Relaxed crystal structures

InZr6N4 (Cmcm), relaxed in r2SCAN:
{"group": "Cmcm", "cell": {"a": 3.358, "b": 11.183, "c": 17.463}, "sites": [["In", "4c", 0, 0.1616, 0.25], ["Zr", "4a", 0, 0, 0], ["Zr", "4c", 0, 0.8684, 0.25], ["Zr", "8f", 0, 0.279, 0.079], ["Zr", "8f", 0, 0.4658, 0.6425], ["N", "8f", 0, 0.095, 0.6188], ["N", "8f", 0, 0.3595, 0.5373]]}

GaHf6N4 (Cmcm), relaxed in r2SCAN:
{"group": "Cmcm", "cell": {"a": 3.273, "b": 10.824, "c": 16.966}, "sites": [["Ga", "4c", 0, 0.1644, 0.25], ["Hf", "4a", 0, 0, 0], ["Hf", "4c", 0, 0.8574, 0.25], ["Hf", "8f", 0, 0.2745, 0.0848], ["Hf", "8f", 0, 0.4606, 0.6509], ["N", "8f", 0, 0.0911, 0.6182], ["N", "8f", 0, 0.3614, 0.536]]}

GaTi6N4 (Cmcm), relaxed in r2SCAN:
{"group": "Cmcm", "cell": {"a": 3.07, "b": 10.209, "c": 15.87}, "sites": [["Ga", "4c", 0, 0.164, 0.25], ["Ti", "4a", 0, 0, 0], ["Ti", "4c", 0, 0.8645, 0.25], ["Ti", "8f", 0, 0.2794, 0.0793], ["Ti", "8f", 0, 0.4634, 0.6465], ["N", "8f", 0, 0.0913, 0.6209], ["N", "8f", 0, 0.3616, 0.539]]}

InHf6N4 (Cmcm), relaxed in r2SCAN:
{"group": "Cmcm", "cell": {"a": 3.289, "b": 11.018, "c": 17.304}, "sites": [["In", "4c", 0, 0.1659, 0.25], ["Hf", "4a", 0, 0, 0], ["Hf", "4c", 0, 0.8732, 0.25], ["Hf", "8f", 0, 0.2778, 0.0811], ["Hf", "8f", 0, 0.4637, 0.6439], ["N", "8f", 0, 0.0932, 0.6168], ["N", "8f", 0, 0.3593, 0.536]]}

InZr6N4 (Cmcm), relaxed in LDA:
{"group": "Cmcm", "cell": {"a": 3.305, "b": 11.028, "c": 17.195}, "sites": [["In", "4c", 0, 0.1601, 0.25], ["Zr", "4a", 0, 0, 0], ["Zr", "4c", 0, 0.8667, 0.25], ["Zr", "8f", 0, 0.2777, 0.0785], ["Zr", "8f", 0, 0.4671, 0.6426], ["N", "8f", 0, 0.0961, 0.6195], ["N", "8f", 0, 0.3602, 0.5377]]}
